Relaxed structures: amorphous Ca0.5Zr0.5O1.09N0.27 on 4H-SiC

The learned potential PET-MAD made the insulator by melting and quenching. DFT then relaxed each cell, the stacks only partly.

A periodic stack with two interfaces, and hydrogen caps where the channel is cut (C120Ca21H24N14O54Si120Zr21), relaxed in r2SCAN:
374
Lattice="9.2284 5.328 0 -9.2284 5.328 0 0 0 47.3716" pbc="T T T"
Si -1.558 2.665 0.03
Si 6.147 5.35 0.053
Si -1.527 8.005 0.428
C -3.094 1.791 0.641
C -0.02 1.78 0.63
C 3.067 1.778 0.625
C -1.55 4.438 0.611
C -7.691 4.451 0.618
C -4.62 4.456 0.593
C 1.521 4.455 0.585
C 4.612 4.453 0.622
C -3.08 7.087 0.55
C 0.006 7.081 0.611
C 3.054 7.132 0.6
C 7.691 4.458 0.677
Si -3.087 1.781 2.516
Si 0.001 1.777 2.507
Si 3.072 1.778 2.498
Si -7.683 4.446 2.502
Si -4.614 4.44 2.491
Si -1.539 4.434 2.502
Si 1.533 4.439 2.483
Si 4.606 4.443 2.5
Si -3.084 7.095 2.534
Si 0.013 7.091 2.547
Si 3.076 7.114 2.489
Si 7.692 4.452 2.573
C -1.538 0.888 3.142
C 1.538 0.888 3.142
C -6.152 3.552 3.142
C -3.076 3.552 3.142
C 0 3.552 3.142
C 3.076 3.552 3.142
C 6.152 3.552 3.142
C -4.614 6.216 3.142
C -1.538 6.216 3.142
C 1.538 6.216 3.142
C 4.614 6.216 3.142
C 0 8.88 3.142
Si -1.538 0.888 5.036
Si 1.538 0.888 5.036
Si -6.152 3.552 5.036
Si -3.076 3.552 5.036
Si 0 3.552 5.036
Si 3.076 3.552 5.036
Si 6.152 3.552 5.036
Si -4.614 6.216 5.036
Si -1.538 6.216 5.036
Si 1.538 6.216 5.036
Si 4.614 6.216 5.036
Si 0 8.88 5.036
C -3.076 1.776 5.666
C 0 1.776 5.666
C 3.076 1.776 5.666
C -7.69 4.44 5.666
C -4.614 4.44 5.666
C -1.538 4.44 5.666
C 1.538 4.44 5.666
C 4.614 4.44 5.666
C 7.69 4.44 5.666
C -3.076 7.104 5.666
C 0 7.104 5.666
C 3.076 7.104 5.666
Si -3.076 1.776 7.554
Si 0 1.776 7.554
Si 3.076 1.776 7.554
Si -7.69 4.44 7.554
Si -4.614 4.44 7.554
Si -1.538 4.44 7.554
Si 1.538 4.44 7.554
Si 4.614 4.44 7.554
Si 7.69 4.44 7.554
Si -3.076 7.104 7.554
Si 0 7.104 7.554
Si 3.076 7.104 7.554
C 0 0 8.178
C -4.614 2.664 8.178
C -1.538 2.664 8.178
C 1.538 2.664 8.178
C 4.614 2.664 8.178
C -6.152 5.328 8.178
C -3.076 5.328 8.178
C 0 5.328 8.178
C 3.076 5.328 8.178
C 6.152 5.328 8.178
C -1.538 7.992 8.178
C 1.538 7.992 8.178
Si 0 0 10.071
Si -4.614 2.664 10.071
Si -1.538 2.664 10.071
Si 1.538 2.664 10.071
Si 4.614 2.664 10.071
Si -6.152 5.328 10.071
Si -3.076 5.328 10.071
Si 0 5.328 10.071
Si 3.076 5.328 10.071
Si 6.152 5.328 10.071
Si -1.538 7.992 10.071
Si 1.538 7.992 10.071
C -3.076 1.776 10.702
C 0 1.776 10.702
C 3.076 1.776 10.702
C -7.69 4.44 10.702
C -4.614 4.44 10.702
C -1.538 4.44 10.702
C 1.538 4.44 10.702
C 4.614 4.44 10.702
C 7.69 4.44 10.702
C -3.076 7.104 10.702
C 0 7.104 10.702
C 3.076 7.104 10.702
H -3.076 1.776 11.772
H 0 1.776 11.772
H 3.076 1.776 11.772
H -7.69 4.44 11.772
H -4.614 4.44 11.772
H -1.538 4.44 11.772
H 1.538 4.44 11.772
H 4.614 4.44 11.772
H 7.69 4.44 11.772
H -3.076 7.104 11.772
H 0 7.104 11.772
H 3.076 7.104 11.772
H -3.076 1.776 15.632
H 0 1.776 15.632
H 3.076 1.776 15.632
H -7.69 4.44 15.632
H -4.614 4.44 15.632
H -1.538 4.44 15.632
H 1.538 4.44 15.632
H 4.614 4.44 15.632
H 7.69 4.44 15.632
H -3.076 7.104 15.632
H 0 7.104 15.632
H 3.076 7.104 15.632
C -3.076 1.776 16.702
C 0 1.776 16.702
C 3.076 1.776 16.702
C -7.69 4.44 16.702
C -4.614 4.44 16.702
C -1.538 4.44 16.702
C 1.538 4.44 16.702
C 4.614 4.44 16.702
C 7.69 4.44 16.702
C -3.076 7.104 16.702
C 0 7.104 16.702
C 3.076 7.104 16.702
Si 0 0 17.333
Si -4.614 2.664 17.333
Si -1.538 2.664 17.333
Si 1.538 2.664 17.333
Si 4.614 2.664 17.333
Si -6.152 5.328 17.333
Si -3.076 5.328 17.333
Si 0 5.328 17.333
Si 3.076 5.328 17.333
Si 6.152 5.328 17.333
Si -1.538 7.992 17.333
Si 1.538 7.992 17.333
C 0 0 19.227
C -4.614 2.664 19.227
C -1.538 2.664 19.227
C 1.538 2.664 19.227
C 4.614 2.664 19.227
C -6.152 5.328 19.227
C -3.076 5.328 19.227
C 0 5.328 19.227
C 3.076 5.328 19.227
C 6.152 5.328 19.227
C -1.538 7.992 19.227
C 1.538 7.992 19.227
Si -3.076 1.776 19.85
Si 0 1.776 19.85
Si 3.076 1.776 19.85
Si -7.69 4.44 19.85
Si -4.614 4.44 19.85
Si -1.538 4.44 19.85
Si 1.538 4.44 19.85
Si 4.614 4.44 19.85
Si 7.69 4.44 19.85
Si -3.076 7.104 19.85
Si 0 7.104 19.85
Si 3.076 7.104 19.85
C -3.076 1.776 21.738
C 0 1.776 21.738
C 3.076 1.776 21.738
C -7.69 4.44 21.738
C -4.614 4.44 21.738
C -1.538 4.44 21.738
C 1.538 4.44 21.738
C 4.614 4.44 21.738
C 7.69 4.44 21.738
C -3.076 7.104 21.738
C 0 7.104 21.738
C 3.076 7.104 21.738
Si -1.538 0.888 22.369
Si 1.538 0.888 22.369
Si -6.152 3.552 22.369
Si -3.076 3.552 22.369
Si 0 3.552 22.369
Si 3.076 3.552 22.369
Si 6.152 3.552 22.369
Si -4.614 6.216 22.369
Si -1.538 6.216 22.369
Si 1.538 6.216 22.369
Si 4.614 6.216 22.369
Si 0 8.88 22.369
C -1.538 0.888 24.262
C 1.538 0.888 24.262
C -6.152 3.552 24.262
C -3.076 3.552 24.262
C 0 3.552 24.262
C 3.076 3.552 24.262
C 6.152 3.552 24.262
C -4.614 6.216 24.262
C -1.538 6.216 24.262
C 1.538 6.216 24.262
C 4.614 6.216 24.262
C 0 8.88 24.262
Si -0.002 1.766 24.891
Si 3.076 1.781 24.905
Si -7.689 4.442 24.892
Si -4.625 4.435 24.91
Si -1.539 4.431 24.907
Si 1.542 4.434 24.887
Si 4.619 4.44 24.898
Si 7.687 4.44 24.899
Si -3.074 7.104 24.858
Si 0.006 7.105 24.879
Si 3.085 7.097 24.912
Si 6.153 7.099 24.913
C -3.056 7.093 26.719
C 0.001 1.735 26.768
C 3.087 1.798 26.797
C -7.686 4.438 26.759
C -4.639 4.433 26.828
C 1.541 4.413 26.761
C 4.638 4.429 26.782
C 0.022 7.103 26.751
C 3.103 7.073 26.813
C 6.159 7.092 26.811
C -1.546 9.755 26.791
C -1.538 4.426 26.856
Si -3.113 5.352 27.322
Si 1.508 2.638 27.407
Si 0.058 5.342 27.366
Si 3.086 5.265 27.423
Si -4.562 7.986 27.37
Si -1.521 7.974 27.353
Si 1.565 7.996 27.379
Si 0.004 10.613 27.399
Si -1.512 2.585 27.464
Si 6.153 5.317 27.469
Si -6.2 5.361 27.466
Si 4.631 7.971 27.471
O 1.379 2.572 29.042
O 3.067 5.1 29.038
O 0.056 5.339 29.016
O -3.114 5.468 29.039
O -1.547 7.908 28.988
O -4.339 7.957 29.003
O 1.58 8.015 28.987
O -0.018 10.557 29.049
O -4.542 2.639 29.142
O 6.148 5.402 29.107
O -6.292 5.481 29.065
N -1.434 2.537 29.212
Zr -1.52 4.502 29.819
Ca 3.147 3.193 30.202
Ca 2.897 6.871 30.245
Ca 0.06 8.642 30.342
Ca -4.879 4.67 30.41
Zr -2.932 7.355 30.446
Zr 0.307 1.335 30.467
Zr 6.226 6.869 30.522
O -1.594 5.834 31.337
O -3.087 3.532 31.465
O 1.701 2.254 31.748
N -4.531 7.091 31.708
N -1.291 1.489 31.754
O -8.433 4.896 31.806
O -2.145 8.61 31.874
N 4.594 6.503 31.953
O 1.414 7.32 32.074
N -5.632 4.461 32.672
Zr -6.215 6.548 32.862
Ca -1.309 3.52 32.982
Zr -4.399 2.856 33.076
Ca 8.03 4.987 33.136
Ca -0.559 6.6 33.182
Zr 1.679 9.011 33.213
Ca 2.625 5.58 33.311
Zr -3.588 8.134 33.449
O 0.547 4.618 33.864
N 3.662 2.808 34.141
O -0.078 8.604 34.124
O -2.626 6.642 34.269
O 3.093 7.598 34.335
O -7.518 5.751 34.495
O -2.951 2.99 34.569
O 6.308 4.313 34.811
Ca 1.418 2.755 34.968
Ca -3.66 5.267 35.754
Ca 6.433 6.352 35.941
Ca -1.085 8.481 36.139
Ca 4.373 3.493 36.363
Zr 3.035 7.797 36.365
O 8.79 5.51 36.585
Zr -7.466 5.346 36.717
O 1.213 8.43 36.671
O 2.427 2.046 36.821
N -5.548 4.326 36.868
N 4.044 6.051 37.002
O -3.124 7 37.104
O 6.705 6.318 38.159
O -1.389 8.795 38.478
Zr 8.497 5.308 38.644
O 4.697 3.662 38.656
N -7.874 5.517 38.838
Zr 4.894 5.927 38.846
Ca 2.801 2.099 39.013
Zr -3.114 7.621 38.97
Ca -5.481 4.335 39.296
O 4.598 7.682 39.765
N -4.277 6.239 40.138
O 1.754 3.164 40.622
O 7.783 5.786 40.641
O -2.041 7.69 40.844
O 4.665 5.151 40.963
Ca 0.49 1.456 41.57
Ca -3.254 2.068 41.576
Zr 2.823 4.508 41.563
Ca -0.027 7.263 41.7
Zr 7.027 4.251 41.912
Zr -3.419 6.294 42.003
O 1.694 5.99 42.099
N -3.278 4.081 42.916
N -0.48 9.29 42.945
O -3.391 8.264 42.968
O -1.397 6.053 43.134
O -0.885 2.543 43.198
O 6.378 5.783 43.17
O 2.958 3.73 43.361
O -7.66 6.137 43.382
O -4.924 6.117 43.376
O 2.772 8.68 43.454
Zr -1.584 4.243 44.088
Zr 1.112 9.68 44.209
Zr -4.859 4.192 44.253
Ca 4.761 4.68 44.417
Ca 1.616 6.203 44.412
Zr 2.962 2.001 44.459
Zr -1.443 0.993 44.564
Ca -2.5 7.385 44.812
O -3.023 5.214 45.619
O -0.168 5.333 45.638
N -4.621 7.976 45.617
O 1.527 2.599 45.75
O -1.613 2.69 45.738
O -4.587 2.775 45.707
O -6.194 5.324 45.672
O 3.122 5.431 45.736
O 1.317 8.05 45.706
N -0.095 10.598 45.664
O 6.344 5.404 45.807
Si 0.011 0.009 47.347
Si -4.629 2.674 47.325
Si 4.572 2.692 47.285
Si -6.165 5.342 47.342
Si -3.075 5.271 47.289
Si -0.033 5.293 47.279
Si 3.075 5.354 47.34
Si 1.517 8.026 47.326
Si 1.522 2.664 47.361

A periodic stack with two interfaces, and hydrogen caps where the channel is cut (C120Ca21H24N14O54Si120Zr21), relaxed in r2SCAN:
374
Lattice="9.2284 5.328 0 -9.2284 5.328 0 0 0 47.6304" pbc="T T T"
Si 1.529 2.643 0.059
Si -1.572 8.032 0.072
Si -4.609 7.984 0.331
Si -0.001 5.294 0.41
C -7.63 4.429 0.516
C -4.564 4.462 0.544
C 0.013 1.729 0.623
C -3.072 1.79 0.581
C 1.559 4.434 0.645
C 4.624 4.454 0.581
C -6.15 7.103 0.642
C -3.07 7.087 0.649
C -0.012 7.103 0.614
C 3.082 7.082 0.59
C -1.529 4.401 0.665
C 7.681 4.45 0.653
Si -7.665 4.44 2.434
Si -4.61 4.442 2.448
Si -3.07 1.779 2.472
Si -0.003 1.757 2.49
Si 4.619 4.453 2.52
Si 7.69 4.452 2.511
Si -6.158 7.088 2.538
Si 0.003 7.114 2.55
Si 3.081 7.105 2.474
Si -1.548 4.419 2.552
Si 1.546 4.438 2.555
Si -3.08 7.097 2.552
C -1.538 0.888 3.142
C 1.538 0.888 3.142
C -6.152 3.552 3.142
C -3.076 3.552 3.142
C 0 3.552 3.142
C 3.076 3.552 3.142
C 6.152 3.552 3.142
C -4.614 6.216 3.142
C -1.538 6.216 3.142
C 1.538 6.216 3.142
C 4.614 6.216 3.142
C 0 8.88 3.142
Si -1.538 0.888 5.036
Si 1.538 0.888 5.036
Si -6.152 3.552 5.036
Si -3.076 3.552 5.036
Si 0 3.552 5.036
Si 3.076 3.552 5.036
Si 6.152 3.552 5.036
Si -4.614 6.216 5.036
Si -1.538 6.216 5.036
Si 1.538 6.216 5.036
Si 4.614 6.216 5.036
Si 0 8.88 5.036
C -3.076 1.776 5.666
C 0 1.776 5.666
C 3.076 1.776 5.666
C -7.69 4.44 5.666
C -4.614 4.44 5.666
C -1.538 4.44 5.666
C 1.538 4.44 5.666
C 4.614 4.44 5.666
C 7.69 4.44 5.666
C -3.076 7.104 5.666
C 0 7.104 5.666
C 3.076 7.104 5.666
Si -3.076 1.776 7.554
Si 0 1.776 7.554
Si 3.076 1.776 7.554
Si -7.69 4.44 7.554
Si -4.614 4.44 7.554
Si -1.538 4.44 7.554
Si 1.538 4.44 7.554
Si 4.614 4.44 7.554
Si 7.69 4.44 7.554
Si -3.076 7.104 7.554
Si 0 7.104 7.554
Si 3.076 7.104 7.554
C 0 0 8.178
C -4.614 2.664 8.178
C -1.538 2.664 8.178
C 1.538 2.664 8.178
C 4.614 2.664 8.178
C -6.152 5.328 8.178
C -3.076 5.328 8.178
C 0 5.328 8.178
C 3.076 5.328 8.178
C 6.152 5.328 8.178
C -1.538 7.992 8.178
C 1.538 7.992 8.178
Si 0 0 10.071
Si -4.614 2.664 10.071
Si -1.538 2.664 10.071
Si 1.538 2.664 10.071
Si 4.614 2.664 10.071
Si -6.152 5.328 10.071
Si -3.076 5.328 10.071
Si 0 5.328 10.071
Si 3.076 5.328 10.071
Si 6.152 5.328 10.071
Si -1.538 7.992 10.071
Si 1.538 7.992 10.071
C -3.076 1.776 10.702
C 0 1.776 10.702
C 3.076 1.776 10.702
C -7.69 4.44 10.702
C -4.614 4.44 10.702
C -1.538 4.44 10.702
C 1.538 4.44 10.702
C 4.614 4.44 10.702
C 7.69 4.44 10.702
C -3.076 7.104 10.702
C 0 7.104 10.702
C 3.076 7.104 10.702
H -3.076 1.776 11.772
H 0 1.776 11.772
H 3.076 1.776 11.772
H -7.69 4.44 11.772
H -4.614 4.44 11.772
H -1.538 4.44 11.772
H 1.538 4.44 11.772
H 4.614 4.44 11.772
H 7.69 4.44 11.772
H -3.076 7.104 11.772
H 0 7.104 11.772
H 3.076 7.104 11.772
H -3.076 1.776 15.632
H 0 1.776 15.632
H 3.076 1.776 15.632
H -7.69 4.44 15.632
H -4.614 4.44 15.632
H -1.538 4.44 15.632
H 1.538 4.44 15.632
H 4.614 4.44 15.632
H 7.69 4.44 15.632
H -3.076 7.104 15.632
H 0 7.104 15.632
H 3.076 7.104 15.632
C -3.076 1.776 16.702
C 0 1.776 16.702
C 3.076 1.776 16.702
C -7.69 4.44 16.702
C -4.614 4.44 16.702
C -1.538 4.44 16.702
C 1.538 4.44 16.702
C 4.614 4.44 16.702
C 7.69 4.44 16.702
C -3.076 7.104 16.702
C 0 7.104 16.702
C 3.076 7.104 16.702
Si 0 0 17.333
Si -4.614 2.664 17.333
Si -1.538 2.664 17.333
Si 1.538 2.664 17.333
Si 4.614 2.664 17.333
Si -6.152 5.328 17.333
Si -3.076 5.328 17.333
Si 0 5.328 17.333
Si 3.076 5.328 17.333
Si 6.152 5.328 17.333
Si -1.538 7.992 17.333
Si 1.538 7.992 17.333
C 0 0 19.227
C -4.614 2.664 19.227
C -1.538 2.664 19.227
C 1.538 2.664 19.227
C 4.614 2.664 19.227
C -6.152 5.328 19.227
C -3.076 5.328 19.227
C 0 5.328 19.227
C 3.076 5.328 19.227
C 6.152 5.328 19.227
C -1.538 7.992 19.227
C 1.538 7.992 19.227
Si -3.076 1.776 19.85
Si 0 1.776 19.85
Si 3.076 1.776 19.85
Si -7.69 4.44 19.85
Si -4.614 4.44 19.85
Si -1.538 4.44 19.85
Si 1.538 4.44 19.85
Si 4.614 4.44 19.85
Si 7.69 4.44 19.85
Si -3.076 7.104 19.85
Si 0 7.104 19.85
Si 3.076 7.104 19.85
C -3.076 1.776 21.738
C 0 1.776 21.738
C 3.076 1.776 21.738
C -7.69 4.44 21.738
C -4.614 4.44 21.738
C -1.538 4.44 21.738
C 1.538 4.44 21.738
C 4.614 4.44 21.738
C 7.69 4.44 21.738
C -3.076 7.104 21.738
C 0 7.104 21.738
C 3.076 7.104 21.738
Si -1.538 0.888 22.369
Si 1.538 0.888 22.369
Si -6.152 3.552 22.369
Si -3.076 3.552 22.369
Si 0 3.552 22.369
Si 3.076 3.552 22.369
Si 6.152 3.552 22.369
Si -4.614 6.216 22.369
Si -1.538 6.216 22.369
Si 1.538 6.216 22.369
Si 4.614 6.216 22.369
Si 0 8.88 22.369
C -1.538 0.888 24.262
C 1.538 0.888 24.262
C -6.152 3.552 24.262
C -3.076 3.552 24.262
C 0 3.552 24.262
C 3.076 3.552 24.262
C 6.152 3.552 24.262
C -4.614 6.216 24.262
C -1.538 6.216 24.262
C 1.538 6.216 24.262
C 4.614 6.216 24.262
C 0 8.88 24.262
Si -3.071 1.78 24.871
Si -0.007 1.78 24.931
Si 3.076 1.787 24.918
Si -7.689 4.439 24.876
Si -4.619 4.441 24.871
Si -1.538 4.438 24.921
Si 1.531 4.441 24.902
Si 4.611 4.444 24.883
Si -3.078 7.096 24.922
Si 0 7.103 24.894
Si 3.062 7.099 24.868
Si -1.53 9.766 24.891
C -3.084 1.79 26.731
C -7.681 4.446 26.743
C -4.65 4.429 26.738
C 3.025 7.094 26.745
C 3.073 1.814 26.836
C -1.553 4.44 26.837
C 1.51 4.454 26.798
C 4.61 4.473 26.757
C -0.006 7.116 26.78
C -1.518 9.771 26.781
C -0.026 1.788 26.866
C -3.083 7.08 26.852
Si 6.173 5.351 27.322
Si 4.57 7.961 27.281
Si -9.185 5.315 27.433
Si -6.163 5.341 27.369
Si -3.132 5.254 27.434
Si 3.052 5.336 27.376
Si -1.531 8.002 27.408
Si 1.524 8.018 27.379
Si -1.604 2.674 27.506
Si 1.512 2.698 27.463
Si 4.639 2.727 27.479
Si -0.025 5.354 27.475
O 4.473 7.857 28.888
O -6.222 5.35 29.013
O 6.238 5.39 28.959
O -1.825 2.656 29.143
O 1.508 2.856 29.123
O -3.313 5.021 29.074
O -9.009 5.239 29.058
O 3.054 5.305 29.051
O -1.426 7.985 29.061
O 1.466 8.124 29.057
N 4.759 2.955 29.17
N 0.038 5.477 29.208
Zr 4.727 4.739 30.154
Ca -2.984 6.855 30.182
Ca -1.323 0.822 30.284
Zr 0.06 7.211 30.302
Ca 3.171 1.838 30.375
Zr -3.779 3.304 30.351
Zr -7.375 4.468 30.448
Zr 1.422 4.497 30.418
O 1.546 6.356 31.339
O 5.436 6.671 31.308
N -5.584 3.791 31.358
O 3.231 3.953 31.408
O -7.577 6.066 31.588
O 0.096 9.101 31.68
O 6.162 4.186 31.847
O -4.372 6.804 31.934
O -2.652 4.255 31.996
O -1.272 6.784 32.06
O 0.436 4.072 32.238
O -1.318 1.555 32.451
Zr -1.597 8.7 32.886
Ca 4.117 3.142 33.243
Zr -1.137 3.401 33.155
Zr -3.306 5.811 33.242
Zr 6.055 6.036 33.199
Zr -5.5 3.348 33.311
Ca 0.486 0.567 33.399
Ca 0.859 6.117 33.382
N -3.813 2.395 34.15
O -2.934 7.619 34.187
N 7.666 4.846 34.341
O 4.727 4.943 34.347
O 2.123 7.852 34.273
N -4.897 5.024 34.353
O -1.88 4.732 34.597
O -0.009 2.5 34.76
O 1.303 5.063 35.459
Ca 3.444 6.18 35.703
Zr -3.593 3.717 35.768
Ca 5.984 3.729 35.842
Zr 1.425 3.165 36.13
Ca 1.56 8.996 36.145
Ca -1.06 0.989 36.242
O 3.471 3.02 36.24
O -7.791 6.111 36.345
Ca -5.512 6.086 36.419
Ca -0.872 5.616 36.484
O -0.233 7.746 36.757
O -2.692 2.349 36.949
N -5.376 3.207 36.877
O -3.286 5.594 36.862
O 4.443 5.64 37.743
N 0.714 3.382 38.048
O 8.52 4.927 38.061
Zr 4.908 7.566 38.298
O -2.98 8.116 38.433
Ca 3.973 3.58 38.481
Zr -0.899 8.339 38.485
Ca 1.03 1.001 38.651
O -5.466 6.426 38.818
Zr -3.399 5.962 38.879
O -1.162 6.058 38.87
O -3.154 3.946 39.054
Zr -0.038 4.534 39.645
O 0.651 8.33 39.889
N 4.109 7.933 40.305
O 1.553 5.434 40.491
Zr 2.224 7.361 40.786
O 1.062 0.666 40.882
Ca -6.029 5.185 40.929
O -3.786 5.61 40.947
N -1.118 3.442 41.023
Zr -3.264 3.675 41.194
Zr -0.037 1.944 42.027
Ca 0.024 9.414 41.992
O 2.087 8.579 42.329
O -3.918 3.76 43.071
N -1.138 0.736 43.235
O 1.235 2.545 43.374
O -0.902 8.159 43.488
O -3.785 8.44 44.222
Ca -3.919 6.006 44.422
Ca -3.14 2.107 44.598
Zr -2.035 9.408 44.621
Ca 3.16 3.333 44.684
Ca 2.875 8.929 44.674
Zr 0.098 1.593 45.042
Ca -0.284 6.69 45.011
N -5.804 5.638 45.7
N -0.14 10.441 45.841
N -1.364 2.69 45.857
O 2.996 5.135 45.922
O 6.15 5.367 45.94
O 1.43 7.76 45.944
O 4.493 8.015 45.945
O -2.558 5.478 45.992
O 1.573 2.648 46.079
O -1.629 8.039 46.084
Si -6.046 5.389 47.365
Si -1.497 2.636 47.535
Si -2.992 5.32 47.542
Si 3.07 5.329 47.505
Si 1.564 7.965 47.549
Si 0.008 10.571 47.527
Si -4.623 2.677 47.556
Si 6.176 5.36 47.573
